Relaxed surfaces of HgCa2Se3Ba6O18 (Immm)

Miller indices refer to the conventional cell with roughly a = 5.8 Å, b = 17.4 Å, c = 8.2 Å. A slab's termination, or an adsorbate's site, needn't be the most stable one. Unless it was free, the lattice is the bulk crystal's, which may come from another functional.

A (011) slab (24 Ba, 8 Ca, 4 Hg, 72 O and 12 Se atoms), relaxed in r2SCAN with the first 52 atoms held:
120
Lattice="10.0749 0 0 -3.3557 11.1344 0 0 0 30.6724" pbc="T T F"
Se 1.676 0.505 12.319
Se -0.001 6.072 12.319
O 0.193 1.402 12.867
O -0.743 4.505 12.867
O -1.485 6.969 12.867
O -2.421 10.073 12.867
Ba 5.022 1.514 12.965
Ba 3.344 7.081 12.965
O 4.313 4.336 13.142
O 2.636 9.904 13.142
Ca 8.403 2.532 13.554
Ca 6.725 8.1 13.554
O 2.42 0.729 13.968
O 0.742 6.296 13.968
O 7.477 0.559 14.239
Ba 1.691 3.546 14.211
O 6.541 3.665 14.239
O 5.799 6.127 14.239
Ba 0.013 9.113 14.211
O 4.863 9.233 14.239
Se 5.075 4.566 14.778
Se 3.397 10.133 14.778
O 4.312 2.99 15.336
O 3.568 5.457 15.336
O 2.634 8.557 15.336
O 1.89 11.025 15.336
Ba 0.022 0.007 15.424
Ba -1.656 5.574 15.424
O -0.77 2.805 15.642
O -2.447 8.372 15.642
Hg 3.353 1.01 16.038
Hg 1.675 6.578 16.038
O 5.797 4.784 16.433
O 4.12 10.351 16.433
Ba 6.684 2.014 16.651
O 1.46 2.131 16.739
O 0.716 4.598 16.739
Ba 5.006 7.582 16.651
O -0.218 7.698 16.739
O -0.962 10.165 16.739
Se -0.047 3.022 17.297
Se -1.725 8.589 17.297
O 9.303 1.462 17.836
O 8.562 3.923 17.836
O 7.626 7.029 17.836
O 6.884 9.49 17.836
Ba 3.337 4.042 17.864
Ba 1.659 9.609 17.864
O 4.286 1.292 18.107
O 2.608 6.859 18.107
Ca 6.7 5.056 18.521
Ca 5.022 10.623 18.521
Hg -2.857 10.981 7.617
O -0.129 5.131 7.825
Ba 3.7 10.271 8.124
Ba 5.029 4.486 8.2
O 4.222 7.285 8.246
O 5.845 1.739 8.305
Hg 8.235 5.909 8.321
O 1.124 9.893 8.606
O 2.655 3.714 9.043
O 0.414 8.806 9.062
Ba 1.691 6.338 9.174
O 8.159 1.13 9.341
O 6.546 6.47 9.319
O 5.78 9.07 9.296
Ba 3.361 1.179 9.351
O 7.339 3.584 9.353
Se 4.946 7.597 9.813
Se 6.691 2.013 9.855
Ba -0.106 3.108 10.087
O 4.291 6.02 10.433
O 3.521 8.515 10.381
O 5.974 0.426 10.467
O 5.186 2.882 10.493
Ba -1.839 8.618 10.516
O 0.991 0.295 10.685
O -0.703 5.879 10.705
Ca 1.648 9.584 11.052
Ca 3.32 4.044 11.15
O 7.447 2.237 11.519
O 5.767 7.781 11.467
Ba 5.113 10.691 11.618
Ba 6.762 5.046 11.659
O 2.455 2.065 11.824
O 1.496 5.186 11.798
O 0.759 7.649 11.832
O -0.175 10.724 11.795
O -0.978 8.85 18.947
Ba 1.798 0.538 18.989
O 0.717 3.224 18.964
Ba 0.07 6.121 19.111
O 6.517 0.566 19.233
O 4.85 6.173 19.202
O 4.109 8.686 19.223
O 5.762 3.079 19.255
Se 5.003 1.475 19.835
Se 3.375 7.07 19.831
O 3.503 2.414 20.32
O 2.641 5.478 20.318
O 1.887 8.035 20.324
Ba 6.672 7.997 20.304
O 0.912 11.001 20.286
Ba 8.214 2.557 20.416
O 7.393 5.417 20.626
O 5.831 10.905 20.697
Ca 1.622 3.575 20.949
Ca -0.061 9.011 20.985
O 5.769 1.671 21.39
O -1.074 7.179 21.441
O 4.171 7.328 21.377
O -0.299 4.596 21.483
Ba 3.259 10.058 21.49
Ba 5.055 4.405 21.58
O -1.976 10.173 21.795
O 0.587 1.607 21.856
Se 0.104 0.046 22.039
Se 8.398 5.418 22.107
O 7.488 3.989 22.639
O 5.922 10.856 23.335

A (011) slab (12 Ba, 4 Ca, 2 Hg, 36 O and 6 Se atoms), relaxed in r2SCAN with the first 26 atoms held:
60
Lattice="5.8145 0 0 2.9073 9.6464 0 0 0 30.5843" pbc="T T F"
Se 5.815 1.751 12.231
O 1.286 0.589 12.779
O 4.528 0.589 12.779
Ba 5.815 5.245 12.877
O 2.907 5.381 13.054
Ca 5.815 8.776 13.466
O 5.815 2.527 13.88
Ba 2.907 2.642 14.123
O 4.193 7.321 14.151
O 7.437 7.321 14.151
Se 2.907 6.177 14.69
O 1.619 4.991 15.248
O 4.196 4.991 15.248
Ba 5.815 0.023 15.336
O 2.907 0.072 15.554
Hg 5.815 3.502 15.949
O 2.907 6.931 16.345
Ba 5.815 6.981 16.563
O 1.619 2.013 16.651
O 4.196 2.013 16.651
Se 2.907 0.827 17.209
O 4.529 9.329 17.748
O 7.1 9.329 17.748
Ba 2.907 4.362 17.776
O 5.815 4.476 18.019
Ca 2.907 7.874 18.433
Hg 5.815 0.262 7.634
Ba 2.907 6.161 8.128
O 5.815 6.073 8.2
O 2.907 3.56 8.938
Ba 5.815 3.544 9.25
O 4.518 8.083 9.232
O 7.111 8.083 9.232
Se 5.815 6.982 9.739
Ba 2.907 0.802 10.249
O 4.533 5.81 10.375
O 7.096 5.81 10.375
O 5.815 1.028 10.594
Ca 2.907 4.346 11.037
O 5.815 7.789 11.406
Ba 2.907 7.962 11.53
O 1.283 2.926 11.709
O 4.531 2.926 11.709
O 2.907 1.63 18.868
Ba 5.815 1.835 19.007
O 4.514 6.42 19.146
O 7.115 6.42 19.146
Se 5.815 5.251 19.756
O 1.331 4.1 20.22
O 4.483 4.1 20.22
Ba 5.815 8.672 20.423
O 2.907 8.841 20.37
Ca 2.907 2.567 20.931
O 5.815 6.052 21.304
O 1.226 1.162 21.562
O 4.589 1.162 21.562
Ba 2.907 6.224 21.554
Se 2.907 9.61 21.911
O 4.101 8.632 22.659
O 7.528 8.632 22.659

A (001) slab (18 Ba, 6 Ca, 3 Hg, 54 O and 9 Se atoms), relaxed in r2SCAN with the first 30 atoms held:
90
Lattice="5.8145 0 0 0 17.4542 0 0 0 26.3102" pbc="T T F"
O 2.907 2.934 12.01
O 2.907 8.727 12.013
O 2.907 14.52 12.01
Ba 2.907 0 12.209
Ba 0 2.886 12.228
Ba 0 14.568 12.228
Ba 2.907 5.841 12.264
Ba 0 8.727 12.282
Ba 2.907 11.613 12.264
O 0 0 12.478
O 0 5.793 12.482
O 0 11.661 12.482
Se 0 0 14.301
O 1.286 1.284 14.301
O 4.528 1.284 14.301
Ca 2.907 2.897 14.301
O 1.285 4.506 14.301
O 4.529 4.506 14.301
Se 0 5.771 14.301
O 1.288 7.081 14.301
O 4.526 7.081 14.301
Hg 2.907 8.727 14.301
O 1.288 10.373 14.301
O 4.526 10.373 14.301
Se 0 11.684 14.301
O 1.285 12.948 14.301
O 4.529 12.948 14.301
Ca 2.907 14.557 14.301
O 1.286 16.17 14.301
O 4.528 16.17 14.301
O 5.666 5.941 7.937
O 5.656 11.734 7.938
O 5.814 0.092 7.991
Ba 2.998 5.835 8.222
Ba 0.002 8.659 8.233
Ba 3.002 11.624 8.222
Ba 0.003 2.908 8.292
O 2.921 2.995 8.344
O 2.931 8.707 8.345
O 2.921 14.439 8.349
Ba 5.814 14.431 8.277
Ba 2.913 17.444 8.361
O 1.635 15.749 10.148
Hg 0.004 17.439 10.138
O 1.637 1.699 10.157
O 4.186 1.698 10.164
Se 2.912 2.981 10.176
O 1.631 4.257 10.185
O 4.198 4.255 10.202
Ca 0.016 5.84 10.155
O 1.633 7.441 10.174
O 4.198 7.443 10.199
Se 2.915 8.721 10.153
O 1.632 9.996 10.157
O 4.201 9.995 10.178
Ca 0.017 11.594 10.154
O 1.632 13.187 10.198
O 4.195 13.192 10.22
Se 2.912 14.464 10.183
O 4.187 15.752 10.154
O 0.004 17.446 16.067
O 5.797 5.822 16.16
O 0.01 11.646 16.163
Ba 2.882 5.93 16.276
Ba 5.802 8.786 16.322
Ba 2.909 11.619 16.344
Ba 0.012 14.597 16.389
Ba 5.779 2.719 16.452
O 2.88 8.743 16.476
O 2.932 14.503 16.527
Ba 3.118 17.416 16.668
O 2.856 2.79 16.784
Se 2.88 8.764 18.201
O 1.555 15.742 18.205
O 4.857 1.294 18.341
O 1.563 4.425 18.299
O 4.134 13.12 18.281
Se 2.915 14.381 18.25
Se 2.818 3.337 18.406
O 1.632 7.535 18.388
O 4.094 7.496 18.382
O 1.658 10.003 18.388
O 4.141 9.962 18.389
O 4.191 4.252 18.517
Ca 5.772 6.032 18.533
O 1.647 13.251 18.511
Ca 5.785 11.62 18.568
Hg 0.281 17.281 18.747
O 3.983 15.561 18.776
O 2.449 2.193 19.456

A (150) slab (24 Ba, 8 Ca, 4 Hg, 72 O and 12 Se atoms), relaxed in r2SCAN with the first 44 atoms held:
120
Lattice="8.2195 0 0 -4.1097 16.9549 0 0 0 27.7716" pbc="T T F"
Ba -2.037 8.485 11.93
Ba 2.037 8.485 11.93
O 4.11 16.719 11.851
O 4.11 0.236 11.99
O 0 10.511 12.16
Ca 0 1.984 12.399
O 2.291 2.003 12.431
Se 4.11 2.015 12.45
O 5.929 2.003 12.431
O 4.11 10.412 12.641
O 4.11 3.768 12.872
O 0 4.203 12.943
Ba -2.018 12.463 12.908
Ba 2.018 12.463 12.908
O 4.11 14.514 13.175
Se 0 5.956 13.366
O 1.819 5.967 13.385
Ca 4.11 5.986 13.417
O 6.401 5.967 13.385
O 0 14.415 13.656
O 0 7.735 13.826
Ba -2.037 16.441 13.886
Ba 2.037 16.441 13.886
O 4.11 8.206 13.965
O 4.11 1.564 14.195
O -2.287 9.97 14.404
Hg 0 9.97 14.404
O 2.287 9.97 14.404
Se 4.11 9.97 14.404
O 0 1.422 14.613
O 4.11 11.734 14.843
Ba 2.037 3.5 14.923
Ba 6.183 3.5 14.923
O 0 12.205 14.982
O 0 5.526 15.153
O -1.819 13.973 15.423
Se 0 13.985 15.443
O 1.819 13.973 15.423
Ca 4.11 13.954 15.392
O 4.11 5.427 15.634
Ba 2.018 7.478 15.901
Ba 6.201 7.478 15.901
O 0 15.737 15.865
O 4.11 16.173 15.936
O 0.015 2.368 7.039
Ba 2.183 9.831 8.022
Hg 4.086 3.005 8.142
O 3.732 11.704 8.299
Se 0.339 3.09 8.428
O 5.967 2.693 8.545
O 2.03 2.964 8.63
O 0.011 4.69 8.704
O 0.13 11.435 8.652
O 4.022 5.379 8.968
Ba -2.047 13.315 9.02
Ba 2.084 13.461 9.068
O 2.291 7.129 9.345
O -0.08 15.546 9.26
Ca -0.075 7.021 9.405
O 5.854 6.935 9.565
Se 4.075 6.96 9.62
O 4.148 15.367 9.645
O 4.125 8.704 9.683
Ba 6.034 0.404 9.926
O -0.026 2.328 9.9
O 0.069 9.165 9.945
Ba 2.153 0.302 10.019
Ca 4.199 10.949 10.335
Se 0.025 10.927 10.352
O -1.772 10.981 10.405
O 1.87 10.905 10.466
O 4.084 2.435 10.71
Ba 6.057 4.364 10.752
O 0.047 12.689 10.856
Ba 2.133 4.485 10.985
O 4.151 13.15 10.99
O 3.979 6.583 11.293
Hg 0.017 14.931 11.345
O -2.3 14.929 11.439
O 2.333 14.915 11.413
Se 4.124 14.932 11.405
O 0.014 6.394 11.571
O 4.107 9.554 16.196
O 6.357 0.943 16.363
Se -0.035 0.992 16.394
O 1.8 0.994 16.406
Ca 4.064 0.977 16.378
O 0.109 9.168 16.641
O -0.07 2.707 16.847
Ba -2.049 11.505 16.846
O 4.143 3.229 16.942
Ba 2.079 11.446 16.881
O 5.963 5.108 17.222
O 0.004 13.522 17.244
O 2.313 5.015 17.426
Se 4.087 5.025 17.417
O 4.123 13.401 17.48
O 4.079 6.816 17.844
Ba 2.08 15.514 17.887
Ba -2.096 15.612 17.967
O -0.05 0.517 18.159
O -1.765 9.141 18.222
O 1.842 8.854 18.395
Se 0.006 9.046 18.385
Ca 4.209 9.046 18.4
O 4.168 0.404 18.568
Ba 1.924 2.626 18.665
Hg -0.885 5.034 18.696
Ba 5.899 2.173 18.789
O 0.12 10.635 18.966
O 4.114 11.29 19.046
O 4.191 4.52 19.119
O -0.114 7.591 19.225
O -2.262 12.991 19.234
O 2.283 12.999 19.225
Se 4.121 13.025 19.154
Ca 0.005 12.747 19.388
Ba 2.195 6.351 19.765
O 4.122 14.541 19.897
O 0.54 4.493 19.955
